Relaxed structures: Fm-3m NaCl(110) on P42/mnm SnO2(110)

3 cells of NaCl(110) on 3 of SnO2(110), with [1-1-2] along [1-10]; the film is strained by +0.0% and −1.2% in the plane and +0.5% along its normal. The learned potential PET-MAD placed the film on the substrate, for up to three pairs of terminations. DFT then relaxed up to 6 Å on each side of the interface, with the rest of the substrate held and the rest of the film rigid, and the same atoms of each slab alone.

The interface (30 Cl, 30 Na, 72 O and 36 Sn atoms), relaxed in r2SCAN+rVV10:
168
Lattice="0 6.7203 0 -9.6145 0 0 0 0 53.76" pbc="T T F"
O -6.411 0 7.186
O -3.206 0 7.186
O -0.001 0 7.186
O -8.012 2.111 8.359
O -4.807 2.111 8.359
O -1.602 2.111 8.359
O -8.013 4.6 8.357
O -4.808 4.6 8.357
O -1.603 4.6 8.357
Sn -8.012 6.716 8.352
Sn -4.808 6.716 8.352
Sn -1.603 6.716 8.352
Sn -6.411 3.356 8.622
Sn -3.206 3.356 8.622
Sn -0.001 3.356 8.622
O -9.613 6.716 9.799
O -6.408 6.716 9.799
O -3.203 6.716 9.799
O -6.41 3.359 10.615
O -3.205 3.359 10.615
O -0.001 3.359 10.615
Sn -6.41 6.718 11.846
Sn -3.205 6.718 11.846
Sn 0 6.718 11.846
O -8.012 1.313 11.893
O -4.807 1.313 11.893
O -1.602 1.313 11.893
Sn -8.012 3.358 11.935
Sn -4.808 3.358 11.935
Sn -1.603 3.358 11.935
O -8.012 5.403 11.894
O -4.807 5.403 11.894
O -1.603 5.403 11.894
O -6.41 3.36 13.192
O -3.205 3.36 13.192
O 0 3.36 13.192
O -6.41 0 13.94
O -3.205 0 13.94
O 0 0 13.94
Sn -8.012 0 15.246
Sn -4.807 0 15.246
Sn -1.602 0 15.246
O -8.012 2.054 15.246
O -4.807 2.054 15.246
O -1.602 2.054 15.246
Sn -6.41 3.36 15.246
Sn -3.205 3.36 15.246
Sn 0 3.36 15.246
O -8.012 4.666 15.246
O -4.807 4.666 15.246
O -1.602 4.666 15.246
O -6.41 0 16.552
O -3.205 0 16.552
O 0 0 16.552
O -6.41 3.36 17.3
O -3.205 3.36 17.3
O 0 3.36 17.3
Sn -6.41 0 18.606
Sn -3.205 0 18.606
Sn 0 0 18.606
O -8.012 1.306 18.606
O -4.807 1.306 18.606
O -1.602 1.306 18.606
Sn -8.012 3.36 18.606
Sn -4.807 3.36 18.606
Sn -1.602 3.36 18.606
O -8.012 5.414 18.606
O -4.807 5.414 18.606
O -1.602 5.414 18.606
O -6.41 3.36 19.912
O -3.205 3.36 19.912
O 0 3.36 19.912
O -6.41 0 20.66
O -3.205 0 20.66
O 0 0 20.66
Sn -4.794 -0.001 21.923
O -8.016 4.671 21.94
O -4.806 4.67 21.945
Sn -8.028 6.717 21.924
O -8.013 2.046 21.96
O -4.805 2.049 21.967
O -1.602 2.048 21.98
Sn -9.609 3.359 21.988
Sn -6.412 3.363 21.974
Sn -3.205 3.364 21.968
O -1.597 4.669 21.961
Sn -1.6 6.718 21.985
O -6.413 6.707 23.198
O -9.597 6.716 23.297
O -3.221 6.683 23.287
O -9.586 3.386 24.038
O -6.42 3.398 24.008
O -3.208 3.394 24.009
Sn -6.418 0.041 25.161
Sn -3.211 0.006 25.341
O -4.824 1.287 25.291
O -1.616 1.297 25.305
Sn -4.803 3.352 25.349
Sn 0 0.029 25.36
O -7.983 1.307 25.417
Sn -7.993 3.408 25.441
Sn -1.598 3.354 25.359
O -7.976 5.483 25.409
O -1.597 5.45 25.427
O -4.873 5.47 25.489
O -6.357 3.324 26.627
O -3.206 3.48 26.636
O -0.019 3.376 26.667
Cl -3.38 0.155 27.837
Cl -9.592 0.05 27.869
Na -1.612 4.551 28.127
Na -4.996 4.687 28.064
Na -8.584 2.428 28.594
Cl -7.291 4.595 29.225
Cl -1.029 3.264 30.506
Na -2.671 0.986 30.632
Cl -7.424 1.151 30.822
Cl -4.116 5.367 30.764
Na -8.928 5.619 30.879
Na -5.919 3.335 31.046
Na -5.809 6.617 32.648
Cl -4.171 2.113 32.697
Na -9.051 2.189 32.698
Na -2.576 4.363 32.697
Cl -1.049 6.665 32.662
Cl -7.474 4.433 32.895
Cl -7.436 1.042 34.725
Na -2.629 1.042 34.725
Na -5.833 3.282 34.725
Cl -1.026 3.282 34.725
Na -9.038 5.522 34.725
Cl -4.231 5.522 34.725
Na -9.038 2.162 36.698
Cl -4.231 2.162 36.698
Cl -7.436 4.402 36.698
Na -2.629 4.402 36.698
Na -5.833 6.642 36.698
Cl -1.026 6.642 36.698
Cl -7.436 1.042 38.671
Na -2.629 1.042 38.671
Na -5.833 3.282 38.671
Cl -1.026 3.282 38.671
Na -9.038 5.522 38.671
Cl -4.231 5.522 38.671
Na -9.038 2.162 40.643
Cl -4.231 2.162 40.643
Cl -7.436 4.402 40.643
Na -2.629 4.402 40.643
Na -5.833 6.642 40.643
Cl -1.026 6.642 40.643
Cl -7.435 1.042 42.633
Na -2.632 1.043 42.584
Na -5.837 3.283 42.584
Cl -1.025 3.282 42.633
Na -9.042 5.523 42.584
Cl -4.23 5.522 42.633
Cl -4.232 2.165 44.563
Cl -7.437 4.405 44.563
Cl -1.027 6.646 44.563
Na -9.035 2.164 44.658
Na -2.625 4.404 44.658
Na -5.83 6.644 44.658
Na -2.632 1.046 46.387
Na -5.837 3.286 46.387
Na -9.042 5.526 46.387
Cl -7.435 1.042 46.59
Cl -1.025 3.282 46.59
Cl -4.23 5.522 46.59

The strained slab of Fm-3m NaCl(110) alone (30 Cl and 30 Na atoms), relaxed in r2SCAN+rVV10:
60
Lattice="0 6.7203 0 -9.6145 0 0 0 0 32" pbc="T T F"
Cl -4.236 2.166 7.094
Cl -7.439 4.408 7.092
Cl -1.033 6.642 7.091
Na -9.049 2.169 7.289
Na -2.638 4.405 7.294
Na -5.846 6.652 7.291
Na -2.632 1.043 9.015
Na -5.836 3.289 9.018
Na -9.043 5.529 9.018
Cl -7.448 1.05 9.12
Cl -1.03 3.288 9.122
Cl -4.238 5.527 9.12
Na -9.036 2.164 11.104
Cl -4.233 2.163 11.055
Cl -7.437 4.406 11.059
Na -2.632 4.403 11.105
Na -5.833 6.643 11.108
Cl -1.028 6.645 11.057
Cl -7.435 1.044 13.044
Na -2.628 1.044 13.044
Na -5.833 3.284 13.044
Cl -1.026 3.284 13.044
Na -9.038 5.524 13.044
Cl -4.23 5.524 13.044
Na -9.038 2.164 15.017
Cl -4.23 2.164 15.017
Cl -7.435 4.404 15.017
Na -2.628 4.404 15.017
Na -5.833 6.644 15.017
Cl -1.026 6.644 15.017
Cl -7.435 1.044 16.99
Na -2.628 1.044 16.99
Na -5.833 3.284 16.99
Cl -1.026 3.284 16.99
Na -9.038 5.524 16.99
Cl -4.23 5.524 16.99
Na -9.038 2.164 18.962
Cl -4.23 2.164 18.962
Cl -7.435 4.404 18.962
Na -2.628 4.404 18.962
Na -5.833 6.644 18.962
Cl -1.026 6.644 18.962
Na -2.632 1.046 20.903
Na -5.837 3.286 20.903
Na -9.041 5.526 20.903
Cl -7.434 1.044 20.952
Cl -1.024 3.284 20.952
Cl -4.229 5.524 20.952
Cl -4.231 2.168 22.882
Cl -7.436 4.408 22.882
Cl -1.026 6.648 22.882
Na -9.034 2.167 22.977
Na -2.625 4.407 22.977
Na -5.83 6.647 22.977
Na -2.631 1.048 24.706
Na -5.836 3.288 24.706
Na -9.041 5.528 24.706
Cl -7.434 1.045 24.909
Cl -1.024 3.285 24.909
Cl -4.229 5.525 24.909
